Relaxed structures from a DFT study of HexSH adsorbed on bare RuO2(110)

They can include metastable forms and reference structures, such as a clean host or a free molecule. Learned potentials proposed many of the starting structures, and made any amorphous part.

A slab (C6H14O72Ru36S, net moment 10.4 μB), relaxed in r2SCAN+rVV10 with the first 36 atoms held:
129
Lattice="11.253 0 0 -4.1649 10.4539 0 0 0 33" pbc="T T F"
O 0 0 5
O 8.683 1.742 5
O 6.114 3.484 5
O 3.544 5.227 5
O 0.975 6.969 5
O -1.594 8.711 5
O 2.367 0.725 6.229
Ru 4.341 0.871 6.229
Ru 9.967 0.871 6.229
O 6.316 1.017 6.229
O -0.202 2.467 6.229
Ru 1.772 2.613 6.229
Ru 7.398 2.613 6.229
O 3.747 2.759 6.229
O 8.481 4.21 6.229
Ru -0.797 4.356 6.229
Ru 4.829 4.356 6.229
O 1.177 4.501 6.229
O 5.911 5.952 6.229
Ru 2.26 6.098 6.229
Ru 7.886 6.098 6.229
O -1.392 6.244 6.229
O 3.342 7.694 6.229
Ru -0.31 7.84 6.229
Ru 5.316 7.84 6.229
O 7.29 7.986 6.229
O 0.773 9.436 6.229
Ru -2.879 9.582 6.229
Ru 2.747 9.582 6.229
O 4.721 9.728 6.229
O 0 0 7.457
O 8.683 1.742 7.457
O 6.114 3.484 7.457
O 3.544 5.227 7.457
O 0.975 6.969 7.457
O -1.594 8.711 7.457
O 4.344 0.875 8.101
O 1.774 2.617 8.098
O -0.797 4.36 8.104
O 7.889 6.102 8.104
O 5.32 7.843 8.11
O 2.75 9.585 8.104
Ru 5.632 0 9.328
Ru 3.057 1.746 9.321
Ru 0.489 3.488 9.32
Ru 9.161 5.238 9.336
Ru 6.613 6.964 9.337
Ru 4.032 8.714 9.331
Ru 0.004 0.003 9.412
O 1.977 0.15 9.372
O 6.712 1.598 9.383
Ru 8.687 1.747 9.412
O -0.592 1.891 9.373
O 4.141 3.341 9.38
Ru 6.116 3.487 9.415
O 8.089 3.635 9.375
O 1.572 5.084 9.381
Ru 3.547 5.23 9.413
O 5.522 5.373 9.374
O -1 6.828 9.383
Ru 0.976 6.972 9.413
O 2.95 7.117 9.375
O 7.687 8.568 9.383
Ru -1.592 8.716 9.415
O 0.382 8.86 9.373
O 5.116 10.311 9.384
O 4.34 0.871 10.557
O 1.773 2.616 10.568
O -0.797 4.359 10.555
O 7.886 6.096 10.588
O 5.322 7.829 10.559
O 2.733 9.581 10.573
O 0.022 0.022 11.339
O 8.697 1.762 11.338
O 6.122 3.5 11.342
O 3.55 5.229 11.34
O 0.981 6.98 11.341
O -1.582 8.729 11.344
Ru 4.345 0.884 12.407
Ru 1.78 2.623 12.418
Ru -0.783 4.363 12.403
Ru 5.323 7.853 12.419
Ru 2.758 9.6 12.443
Ru 7.892 6.105 12.518
O 4.731 9.726 12.506
O 2.386 0.752 12.638
Ru 9.975 0.876 12.646
O 6.299 1.026 12.573
O -0.182 2.495 12.638
Ru 7.411 2.625 12.649
O 3.744 2.751 12.619
O 8.517 4.222 12.6
O 1.175 4.495 12.618
O 5.918 5.983 12.606
Ru 2.271 6.112 12.649
O -1.375 6.23 12.582
O 3.361 7.718 12.559
O 7.283 7.987 12.565
O 0.783 9.474 12.619
Ru 4.84 4.371 12.651
Ru -0.3 7.85 12.652
Ru -2.88 9.588 12.652
O 8.675 1.717 13.774
O 6.135 3.508 13.777
O 3.552 5.24 13.779
O 0.995 6.989 13.775
O -1.604 8.703 13.783
O 7.075 10.438 13.779
H 3.33 10.167 14.286
H 5.619 8.41 14.502
H 4.317 7.189 14.849
H 2.34 8.68 14.753
S 8.11 6.122 14.948
H -2.885 7.441 15.097
C 2.91 9.546 15.111
H 5.303 0.329 15.278
H 5.881 5.375 15.272
C 4.968 7.954 15.283
C 6.16 0.026 15.886
C 6.54 5.989 15.886
C 4.123 9.068 15.914
H 6.69 0.931 16.188
H 4.76 9.927 16.151
C 5.873 7.288 16.317
H 6.614 7.999 16.697
H 6.816 5.403 16.763
H 1.604 9.984 16.777
H 3.742 8.687 16.869
H 5.24 7.025 17.172

A slab (C6H14O72Ru36S, net moment 10.3 μB), relaxed in r2SCAN+rVV10 with the first 36 atoms held:
129
Lattice="11.253 0 0 -4.1649 10.4539 0 0 0 33" pbc="T T F"
O 0 0 5
O 8.683 1.742 5
O 6.114 3.484 5
O 3.544 5.227 5
O 0.975 6.969 5
O -1.594 8.711 5
O 2.367 0.725 6.229
Ru 4.341 0.871 6.229
Ru 9.967 0.871 6.229
O 6.316 1.017 6.229
O -0.202 2.467 6.229
Ru 1.772 2.613 6.229
Ru 7.398 2.613 6.229
O 3.747 2.759 6.229
O 8.481 4.21 6.229
Ru -0.797 4.356 6.229
Ru 4.829 4.356 6.229
O 1.177 4.501 6.229
O 5.911 5.952 6.229
Ru 2.26 6.098 6.229
Ru 7.886 6.098 6.229
O -1.392 6.244 6.229
O 3.342 7.694 6.229
Ru -0.31 7.84 6.229
Ru 5.316 7.84 6.229
O 7.29 7.986 6.229
O 0.773 9.436 6.229
Ru -2.879 9.582 6.229
Ru 2.747 9.582 6.229
O 4.721 9.728 6.229
O 0 0 7.457
O 8.683 1.742 7.457
O 6.114 3.484 7.457
O 3.544 5.227 7.457
O 0.975 6.969 7.457
O -1.594 8.711 7.457
O 4.341 0.871 8.105
O 1.775 2.613 8.107
O -0.795 4.356 8.101
O 7.888 6.096 8.103
O 5.316 7.84 8.096
O 2.744 9.585 8.102
Ru 5.619 0.004 9.335
Ru 3.062 1.74 9.332
Ru 0.477 3.491 9.332
Ru -2.068 5.219 9.333
Ru 6.601 6.97 9.316
Ru 4.033 8.71 9.317
Ru 0 0.001 9.414
O 1.975 0.146 9.378
O 6.708 1.597 9.384
Ru 8.684 1.741 9.415
O -0.596 1.889 9.374
O 4.14 3.339 9.38
Ru 6.114 3.486 9.414
O 8.091 3.629 9.38
O 1.569 5.081 9.377
Ru 3.543 5.227 9.414
O 5.518 5.374 9.376
O -0.997 6.823 9.383
Ru 0.977 6.969 9.418
O 2.951 7.115 9.375
O 7.683 8.567 9.376
Ru -1.596 8.712 9.415
O 0.378 8.857 9.384
O 5.115 10.306 9.375
O 7.887 6.1 10.545
O 2.749 9.579 10.549
O 4.337 0.87 10.591
O 1.765 2.616 10.553
O -0.792 4.351 10.583
O 5.316 7.841 10.565
O -0.001 0.003 11.344
O 8.698 1.74 11.341
O 6.107 3.489 11.339
O 3.541 5.231 11.345
O 0.983 6.96 11.346
O -1.601 8.722 11.343
Ru 1.775 2.614 12.404
Ru 7.87 6.111 12.392
Ru 5.316 7.843 12.415
Ru 2.763 9.573 12.396
Ru 4.362 0.866 12.466
Ru -0.818 4.362 12.51
O 2.379 0.752 12.601
O 6.342 0.986 12.558
O -0.181 2.484 12.601
Ru 7.404 2.617 12.636
O 3.732 2.746 12.577
O 8.46 4.242 12.557
O 1.171 4.474 12.619
O 5.918 5.971 12.626
O -1.431 6.256 12.574
O 3.355 7.707 12.631
Ru -0.311 7.846 12.634
O 7.275 7.979 12.625
O 0.809 9.435 12.573
O 4.715 9.714 12.633
Ru 9.98 0.882 12.666
Ru 4.822 4.35 12.657
Ru 2.26 6.084 12.667
Ru -2.88 9.6 12.664
O 0.011 0.022 13.797
O 8.708 1.775 13.775
O 6.096 3.459 13.766
O 3.539 5.214 13.795
O 0.964 6.948 13.786
O -1.588 8.734 13.769
H 5.004 1.404 14.458
H -0.289 10.403 14.662
S -0.999 4.622 14.925
H -0.097 5.643 14.895
H 0.384 2.697 14.968
C 4.618 0.61 15.128
H 3.234 2.933 15.152
H 2.115 1.58 15.366
H 1.319 10.444 15.373
C 0.053 3.385 15.746
H 1.755 4.691 15.807
C 2.853 2.208 15.884
C 4.002 1.316 16.325
H -0.605 2.826 16.413
C 1.213 4.026 16.49
H 4.763 1.92 16.828
H 3.647 0.574 17.047
C 2.189 2.978 17.017
H 0.826 4.643 17.306
H 2.96 3.487 17.604
H 1.679 2.287 17.698

A slab (C6H14O72Ru36S, net moment 9.6 μB), relaxed in r2SCAN+rVV10 with the first 36 atoms held:
129
Lattice="11.253 0 0 -4.1649 10.4539 0 0 0 33" pbc="T T F"
O 0 0 5
O 8.683 1.742 5
O 6.114 3.484 5
O 3.544 5.227 5
O 0.975 6.969 5
O -1.594 8.711 5
O 2.367 0.725 6.229
Ru 4.341 0.871 6.229
Ru 9.967 0.871 6.229
O 6.316 1.017 6.229
O -0.202 2.467 6.229
Ru 1.772 2.613 6.229
Ru 7.398 2.613 6.229
O 3.747 2.759 6.229
O 8.481 4.21 6.229
Ru -0.797 4.356 6.229
Ru 4.829 4.356 6.229
O 1.177 4.501 6.229
O 5.911 5.952 6.229
Ru 2.26 6.098 6.229
Ru 7.886 6.098 6.229
O -1.392 6.244 6.229
O 3.342 7.694 6.229
Ru -0.31 7.84 6.229
Ru 5.316 7.84 6.229
O 7.29 7.986 6.229
O 0.773 9.436 6.229
Ru -2.879 9.582 6.229
Ru 2.747 9.582 6.229
O 4.721 9.728 6.229
O 0 0 7.457
O 8.683 1.742 7.457
O 6.114 3.484 7.457
O 3.544 5.227 7.457
O 0.975 6.969 7.457
O -1.594 8.711 7.457
O 4.341 0.871 8.101
O 1.773 2.615 8.098
O -0.798 4.364 8.104
O 7.891 6.105 8.106
O 5.323 7.844 8.11
O 2.75 9.582 8.105
Ru 3.055 1.743 9.322
Ru 0.488 3.489 9.319
Ru 9.156 5.246 9.344
Ru 6.62 6.961 9.345
Ru 4.033 8.711 9.333
Ru 1.466 10.45 9.33
Ru 0 0.004 9.409
O 1.974 0.151 9.377
O 6.708 1.597 9.377
Ru 8.682 1.749 9.407
O -0.596 1.894 9.372
O 4.141 3.337 9.374
Ru 6.116 3.487 9.409
O 8.088 3.639 9.368
O 1.576 5.081 9.381
Ru 3.551 5.226 9.409
O 5.526 5.373 9.367
O -0.999 6.829 9.391
Ru 0.979 6.97 9.412
O 2.953 7.114 9.376
O 7.686 8.568 9.391
Ru -1.592 8.716 9.426
O 0.383 8.857 9.379
O 5.112 10.312 9.384
O 4.339 0.868 10.559
O 1.771 2.616 10.568
O -0.794 4.365 10.553
O 7.883 6.094 10.607
O 5.323 7.823 10.564
O 2.732 9.577 10.575
O -0.004 0.033 11.341
O 8.679 1.774 11.328
O 6.119 3.503 11.335
O 3.571 5.221 11.334
O 1 6.961 11.346
O -1.576 8.737 11.347
Ru 4.343 0.882 12.409
Ru 1.775 2.623 12.419
Ru -0.789 4.371 12.4
Ru 5.333 7.857 12.425
Ru 2.76 9.597 12.449
O 7.293 8.011 12.544
O 4.725 9.731 12.498
O 2.376 0.746 12.621
O 6.293 1.021 12.576
O -0.192 2.505 12.631
Ru 7.404 2.63 12.65
O 3.741 2.745 12.62
O 8.521 4.22 12.583
O 1.175 4.493 12.625
O 5.931 5.986 12.647
Ru 7.9 6.113 12.614
O -1.365 6.25 12.578
O 3.377 7.713 12.566
Ru -0.269 7.836 12.598
O 0.779 9.461 12.604
Ru -2.904 9.612 12.592
Ru 9.951 0.895 12.654
Ru 4.847 4.368 12.661
Ru 2.297 6.097 12.662
O 11.197 0.021 13.75
O 8.65 1.724 13.79
O 6.123 3.489 13.787
O 3.564 5.216 13.801
O 1.043 6.967 13.754
O -1.579 8.744 13.895
H 3.311 10.163 14.27
H -2.001 8.136 14.535
H 5.628 8.411 14.466
H 2.349 8.665 14.769
S 8.151 6.164 14.91
H 4.332 7.192 14.862
C 2.914 9.541 15.108
H 5.291 0.301 15.296
H 5.899 5.411 15.253
C 4.989 7.968 15.268
C 6.586 6.025 15.834
C 6.168 0.022 15.888
C 4.152 9.092 15.889
H 4.786 9.961 16.094
H 6.691 0.94 16.163
C 5.927 7.325 16.286
H 6.681 8.044 16.62
H 6.874 5.443 16.712
H 1.642 9.989 16.796
H 3.797 8.729 16.861
H 5.319 7.081 17.166

A slab (C6H14O72Ru36S, net moment 3.2 μB), relaxed in rev-vdW-DF2 with the first 36 atoms held:
129
Lattice="11.316 0 0 -4.1882 10.5124 0 0 0 33.1848" pbc="T T F"
O 0 0 5.028
O 8.732 1.752 5.028
O 6.148 3.503 5.028
O 3.564 5.256 5.028
O 0.981 7.008 5.028
O -1.603 8.76 5.028
O 2.38 0.729 6.264
Ru 4.365 0.876 6.264
Ru 10.023 0.876 6.264
O 6.351 1.023 6.264
O -0.203 2.481 6.264
Ru 1.782 2.628 6.264
Ru 7.439 2.628 6.264
O 3.768 2.775 6.264
O 8.528 4.234 6.264
Ru -0.802 4.38 6.264
Ru 4.856 4.38 6.264
O 1.184 4.526 6.264
O 5.944 5.985 6.264
Ru 2.273 6.132 6.264
Ru 7.93 6.132 6.264
O -1.4 6.279 6.264
O 3.361 7.737 6.264
Ru -0.312 7.884 6.264
Ru 5.346 7.884 6.264
O 7.331 8.031 6.264
O 0.777 9.489 6.264
Ru -2.895 9.636 6.264
Ru 2.762 9.636 6.264
O 4.747 9.783 6.264
O 0 0 7.499
O 8.732 1.752 7.499
O 6.148 3.503 7.499
O 3.564 5.256 7.499
O 0.981 7.008 7.499
O -1.603 8.76 7.499
O 4.367 0.879 8.158
O 1.786 2.633 8.156
O -0.802 4.384 8.16
O 7.934 6.137 8.159
O 5.348 7.886 8.164
O 2.767 9.64 8.159
Ru 5.662 0 9.373
O 1.981 0.143 9.422
O 6.753 1.615 9.434
Ru 3.073 1.756 9.37
Ru 8.735 1.756 9.448
O -0.599 1.893 9.423
O 4.171 3.367 9.433
Ru 0.493 3.506 9.369
O 8.128 3.649 9.423
O 1.584 5.121 9.433
Ru 3.567 5.259 9.449
Ru 9.214 5.266 9.379
O 5.55 5.396 9.421
O -0.999 6.872 9.433
Ru 6.649 7.003 9.379
O 2.961 7.151 9.424
O 7.733 8.622 9.433
Ru -1.601 8.764 9.449
Ru 4.053 8.763 9.375
O 0.38 8.901 9.422
O 5.151 10.374 9.435
Ru 0.003 0.002 9.463
Ru 6.15 3.506 9.465
Ru 0.981 7.011 9.464
O 4.366 0.878 10.591
O 1.782 2.628 10.604
O -0.8 4.386 10.588
O 7.927 6.127 10.617
O 5.354 7.876 10.592
O 2.746 9.633 10.607
O 0.02 0.022 11.398
O 8.746 1.774 11.377
O 6.16 3.525 11.399
O 3.575 5.268 11.379
O 0.991 7.024 11.4
O -1.59 8.778 11.381
Ru 4.379 0.899 12.463
Ru 1.794 2.641 12.482
Ru -0.782 4.398 12.458
Ru 5.36 7.909 12.475
Ru 2.778 9.657 12.503
O 4.755 9.788 12.534
O 2.414 0.76 12.641
O 6.344 1.029 12.592
O -0.183 2.523 12.641
O 3.763 2.772 12.62
O 8.575 4.254 12.623
O 1.188 4.52 12.62
O 5.956 6.032 12.641
Ru 7.941 6.143 12.577
O -1.387 6.274 12.599
O 3.393 7.767 12.589
O 7.333 8.028 12.594
O 0.789 9.54 12.636
Ru 10.018 0.902 12.685
Ru 7.477 2.634 12.691
Ru 4.852 4.419 12.694
Ru 2.307 6.141 12.689
Ru -0.318 7.918 12.695
Ru -2.867 9.633 12.693
O 6.173 3.536 13.754
O 1.001 7.036 13.751
O 7.123 10.506 13.752
O 8.711 1.712 13.864
O 3.569 5.265 13.873
O -1.622 8.737 13.892
H 3.3 10.181 14.335
H 5.616 8.435 14.502
H 2.35 8.661 14.85
S 8.204 6.139 14.98
H 4.354 7.184 14.961
H -2.769 7.456 15.133
C 2.912 9.549 15.187
C 5.007 7.988 15.337
H 5.29 0.231 15.388
H 5.97 5.419 15.399
C 6.648 6.071 15.968
C 4.164 9.113 15.961
C 1.994 10.477 15.976
H 6.7 0.896 16.249
H 4.798 9.995 16.157
C 5.989 7.394 16.352
H 6.749 8.142 16.637
H 6.948 5.527 16.874
H 3.816 8.749 16.946
H 1.645 9.982 16.895
H 5.41 7.188 17.27

A slab (C6H14O72Ru36S, net moment 7.9 μB), relaxed in vdW-DF2 with the first 36 atoms held:
129
Lattice="11.6063 0 0 -4.2956 10.7821 0 0 0 34.0362" pbc="T T F"
O 0 0 5.157
O 8.956 1.797 5.157
O 6.306 3.593 5.157
O 3.655 5.391 5.157
O 1.006 7.188 5.157
O -1.644 8.985 5.157
O 2.441 0.748 6.425
Ru 4.477 0.898 6.425
Ru 10.28 0.898 6.425
O 6.514 1.049 6.425
O -0.208 2.545 6.425
Ru 1.828 2.695 6.425
Ru 7.63 2.695 6.425
O 3.865 2.846 6.425
O 8.747 4.342 6.425
Ru -0.822 4.493 6.425
Ru 4.981 4.493 6.425
O 1.214 4.642 6.425
O 6.097 6.139 6.425
Ru 2.331 6.29 6.425
Ru 8.134 6.29 6.425
O -1.436 6.44 6.425
O 3.447 7.936 6.425
Ru -0.32 8.086 6.425
Ru 5.483 8.086 6.425
O 7.519 8.237 6.425
O 0.797 9.732 6.425
Ru -2.969 9.883 6.425
Ru 2.833 9.883 6.425
O 4.869 10.034 6.425
O 0 0 7.691
O 8.956 1.797 7.691
O 6.306 3.593 7.691
O 3.655 5.391 7.691
O 1.006 7.188 7.691
O -1.644 8.985 7.691
O 4.478 0.9 8.368
O 1.829 2.697 8.367
O -0.824 4.495 8.371
O 8.136 6.29 8.372
O 5.486 8.086 8.372
O 2.834 9.884 8.368
Ru 3.152 1.798 9.617
Ru 0.503 3.595 9.615
Ru 9.448 5.399 9.63
Ru 6.821 7.179 9.627
Ru 4.157 8.986 9.616
Ru 1.509 10.781 9.619
Ru 0.002 0.001 9.699
O 2.034 0.147 9.67
O 6.924 1.651 9.674
Ru 8.957 1.798 9.699
O -0.616 1.944 9.669
O 4.273 3.448 9.674
Ru 6.307 3.594 9.701
O 8.338 3.742 9.671
O 1.623 5.246 9.673
Ru 3.656 5.391 9.699
O 5.692 5.536 9.67
O -1.03 7.044 9.676
Ru 1.005 7.188 9.7
O 3.039 7.334 9.669
O 7.93 8.837 9.675
Ru -1.644 8.986 9.701
O 0.389 9.131 9.67
O 5.278 10.637 9.673
O 4.476 0.897 10.88
O 1.828 2.695 10.888
O -0.824 4.493 10.875
O 8.132 6.285 10.908
O 5.488 8.078 10.87
O 2.822 9.884 10.885
O 0.011 0.011 11.678
O 8.962 1.806 11.679
O 6.311 3.6 11.681
O 3.656 5.39 11.679
O 1.009 7.192 11.68
O -1.639 8.991 11.682
Ru 4.481 0.902 12.796
Ru 1.832 2.698 12.807
Ru -0.816 4.495 12.788
Ru 5.485 8.092 12.786
Ru 2.84 9.889 12.815
Ru 8.134 6.293 12.911
O 3.468 7.958 12.934
O 7.5 8.228 12.943
O 4.87 10.018 12.899
O 2.463 0.773 12.981
Ru 10.284 0.899 13.025
O 6.495 1.038 12.954
O -0.191 2.572 12.979
Ru 7.639 2.699 13.029
O 3.855 2.823 12.97
O 8.78 4.356 12.969
Ru 4.985 4.5 13.025
O 1.201 4.624 12.97
O 6.102 6.17 12.97
Ru 2.337 6.295 13.027
O -1.429 6.414 12.957
Ru -0.313 8.089 13.029
O 0.809 9.766 12.975
Ru -2.973 9.885 13.027
O 8.946 1.772 14.16
O 6.321 3.614 14.164
O 3.657 5.392 14.164
O 1.022 7.204 14.159
O -1.658 8.97 14.168
O 7.302 10.772 14.163
H 3.326 10.101 14.849
H 5.635 8.446 15.028
S 8.359 6.307 15.436
H 4.361 7.349 15.633
H -3.016 7.63 15.61
H 6.09 5.558 15.794
H 2.393 8.878 15.761
C 5.09 8.105 15.934
C 3.054 9.742 15.867
H 5.696 0.373 16.04
C 6.759 6.15 16.416
C 6.624 0.123 16.562
H 7.25 1.017 16.582
C 4.373 9.329 16.558
H 5.056 10.184 16.586
C 6.107 7.462 16.9
H 6.873 8.189 17.19
H 7.055 5.54 17.268
H 4.128 9.084 17.6
H 2.07 10.634 17.589
H 5.564 7.212 17.82

A slab (C6H14O72Ru36S, net moment 3.3 μB), relaxed in rev-vdW-DF2 with the first 36 atoms held:
129
Lattice="11.316 0 0 -4.1882 10.5124 0 0 0 33.1848" pbc="T T F"
O 0 0 5.028
O 8.732 1.752 5.028
O 6.148 3.503 5.028
O 3.564 5.256 5.028
O 0.981 7.008 5.028
O -1.603 8.76 5.028
O 2.38 0.729 6.264
Ru 4.365 0.876 6.264
Ru 10.023 0.876 6.264
O 6.351 1.023 6.264
O -0.203 2.481 6.264
Ru 1.782 2.628 6.264
Ru 7.439 2.628 6.264
O 3.768 2.775 6.264
O 8.528 4.234 6.264
Ru -0.802 4.38 6.264
Ru 4.856 4.38 6.264
O 1.184 4.526 6.264
O 5.944 5.985 6.264
Ru 2.273 6.132 6.264
Ru 7.93 6.132 6.264
O -1.4 6.279 6.264
O 3.361 7.737 6.264
Ru -0.312 7.884 6.264
Ru 5.346 7.884 6.264
O 7.331 8.031 6.264
O 0.777 9.489 6.264
Ru -2.895 9.636 6.264
Ru 2.762 9.636 6.264
O 4.747 9.783 6.264
O 0 0 7.499
O 8.732 1.752 7.499
O 6.148 3.503 7.499
O 3.564 5.256 7.499
O 0.981 7.008 7.499
O -1.603 8.76 7.499
O 4.367 0.878 8.159
O 1.784 2.633 8.156
O -0.802 4.385 8.161
O 7.936 6.139 8.163
O 5.351 7.888 8.166
O 2.768 9.639 8.16
Ru 5.663 -0.001 9.375
O 1.984 0.143 9.425
O 6.752 1.617 9.431
Ru 3.073 1.756 9.372
Ru 8.733 1.759 9.442
O -0.6 1.895 9.421
O 4.172 3.365 9.429
Ru 0.492 3.509 9.37
O 8.128 3.653 9.421
O 1.586 5.121 9.433
Ru 3.57 5.258 9.444
Ru 9.21 5.274 9.389
O 5.552 5.397 9.417
O -0.999 6.875 9.437
Ru 6.654 6.999 9.388
O 2.963 7.151 9.422
O 7.735 8.62 9.437
Ru 4.056 8.762 9.378
O 0.379 8.903 9.424
O 5.15 10.375 9.435
Ru 0.004 0.002 9.458
Ru 6.15 3.507 9.461
Ru 0.982 7.012 9.459
Ru -1.6 8.765 9.454
O 4.367 0.879 10.593
O 1.782 2.628 10.606
O -0.8 4.393 10.589
O 7.929 6.131 10.641
O 5.358 7.873 10.597
O 2.746 9.63 10.608
O 0.01 0.03 11.397
O 8.737 1.783 11.367
O 6.156 3.53 11.393
O 3.59 5.265 11.373
O 1.004 7.019 11.402
O -1.585 8.781 11.392
Ru 4.38 0.9 12.466
Ru 1.792 2.642 12.486
Ru -0.786 4.407 12.46
Ru 5.365 7.91 12.482
Ru 2.778 9.658 12.507
O 4.754 9.788 12.531
O 2.411 0.759 12.637
O 6.345 1.029 12.589
O -0.187 2.53 12.64
O 3.761 2.771 12.62
O 8.574 4.258 12.598
O 1.189 4.52 12.624
O -1.375 6.283 12.614
O 3.397 7.768 12.592
O 7.339 8.038 12.587
O 0.788 9.538 12.633
Ru 10.004 0.914 12.68
Ru 7.476 2.64 12.68
Ru 4.853 4.422 12.696
O 5.96 6.038 12.677
Ru 2.323 6.133 12.686
Ru 7.948 6.152 12.656
Ru -0.28 7.898 12.668
Ru -2.896 9.66 12.661
O 11.304 0.019 13.735
O 6.164 3.521 13.732
O 1.029 7.038 13.74
O 8.708 1.715 13.864
O 3.563 5.254 13.883
O -1.578 8.8 14.015
H 3.296 10.195 14.319
H 5.623 8.43 14.482
H -2.028 8.141 14.602
H 2.359 8.676 14.868
S 8.209 6.161 14.959
H 4.34 7.208 14.97
C 2.921 9.57 15.185
H 5.93 5.456 15.336
C 5.009 8.006 15.331
H 5.298 0.253 15.387
C 6.639 6.078 15.9
C 4.189 9.152 15.942
C 2.011 10.51 15.968
H 4.83 10.036 16.103
H 6.718 0.933 16.222
C 6 7.402 16.33
H 6.776 8.137 16.6
H 6.929 5.509 16.797
H 3.863 8.816 16.944
H 1.671 10.028 16.898
H 5.431 7.197 17.255

A slab (C6H14O72Ru36S, net moment 7.4 μB), relaxed in vdW-DF2 with the first 36 atoms held:
129
Lattice="11.6063 0 0 -4.2956 10.7821 0 0 0 34.0362" pbc="T T F"
O 0 0 5.157
O 8.956 1.797 5.157
O 6.306 3.593 5.157
O 3.655 5.391 5.157
O 1.006 7.188 5.157
O -1.644 8.985 5.157
O 2.441 0.748 6.425
Ru 4.477 0.898 6.425
Ru 10.28 0.898 6.425
O 6.514 1.049 6.425
O -0.208 2.545 6.425
Ru 1.828 2.695 6.425
Ru 7.63 2.695 6.425
O 3.865 2.846 6.425
O 8.747 4.342 6.425
Ru -0.822 4.493 6.425
Ru 4.981 4.493 6.425
O 1.214 4.642 6.425
O 6.097 6.139 6.425
Ru 2.331 6.29 6.425
Ru 8.134 6.29 6.425
O -1.436 6.44 6.425
O 3.447 7.936 6.425
Ru -0.32 8.086 6.425
Ru 5.483 8.086 6.425
O 7.519 8.237 6.425
O 0.797 9.732 6.425
Ru -2.969 9.883 6.425
Ru 2.833 9.883 6.425
O 4.869 10.034 6.425
O 0 0 7.691
O 8.956 1.797 7.691
O 6.306 3.593 7.691
O 3.655 5.391 7.691
O 1.006 7.188 7.691
O -1.644 8.985 7.691
O 4.476 0.898 8.368
O 1.827 2.696 8.367
O -0.823 4.495 8.371
O 8.137 6.292 8.376
O 5.487 8.088 8.374
O 2.834 9.883 8.368
Ru 3.15 1.798 9.619
Ru 0.501 3.597 9.614
Ru 9.443 5.408 9.64
Ru 6.827 7.174 9.637
Ru 4.16 8.984 9.617
Ru 1.509 10.779 9.619
Ru 0 0 9.695
O 2.034 0.146 9.675
O 6.922 1.651 9.67
Ru 8.955 1.801 9.694
O -0.618 1.945 9.666
O 4.272 3.447 9.67
Ru 6.306 3.594 9.697
O 8.337 3.746 9.669
O 1.624 5.245 9.671
Ru 3.658 5.39 9.696
O 5.694 5.535 9.667
O -1.03 7.046 9.681
Ru 1.007 7.187 9.697
O 3.041 7.333 9.666
O 7.932 8.835 9.68
Ru -1.643 8.986 9.71
O 0.389 9.131 9.675
O 5.277 10.637 9.671
O 4.476 0.898 10.879
O 1.826 2.695 10.889
O -0.825 4.503 10.875
O 8.133 6.289 10.927
O 5.494 8.074 10.874
O 2.822 9.881 10.884
O 11.596 0.019 11.676
O 8.954 1.812 11.667
O 6.305 3.603 11.674
O 3.667 5.388 11.673
O 1.027 7.175 11.681
O -1.635 8.993 11.697
Ru 4.479 0.9 12.794
Ru 1.829 2.696 12.811
Ru -0.818 4.504 12.787
Ru 5.492 8.093 12.793
Ru 2.838 9.888 12.817
O 8.782 4.358 12.938
O 3.474 7.959 12.934
O 7.515 8.242 12.931
O 4.867 10.017 12.893
O 2.453 0.762 12.957
Ru 10.267 0.911 13.025
O 6.494 1.035 12.95
O -0.195 2.581 12.976
Ru 7.637 2.705 13.013
O 3.85 2.819 12.969
Ru 4.987 4.502 13.024
O 1.2 4.621 12.978
O 6.103 6.178 13.006
Ru 2.354 6.285 13.033
Ru 8.142 6.301 13.01
O -1.412 6.432 12.966
Ru -0.279 8.074 12.988
O 0.802 9.755 12.953
Ru -2.996 9.908 12.981
O 11.58 0.019 14.127
O 6.313 3.599 14.137
O 1.06 7.205 14.129
O 8.941 1.773 14.162
O 3.652 5.384 14.176
O -1.61 9.039 14.34
H 3.287 10.105 14.826
H -2.014 8.446 15.005
H 5.617 8.47 14.957
S 8.384 6.306 15.365
H 6.068 5.644 15.739
H 4.373 7.398 15.663
H 2.415 8.911 15.827
C 5.115 8.162 15.904
C 3.07 9.784 15.872
H 5.708 0.407 16.063
C 6.788 6.212 16.325
H 7.28 1.086 16.507
C 4.427 9.41 16.509
H 5.104 10.27 16.466
C 6.662 0.187 16.551
C 6.19 7.551 16.824
H 6.985 8.277 17.019
H 7.073 5.598 17.182
H 4.239 9.208 17.571
H 2.158 10.737 17.598
H 5.71 7.349 17.79
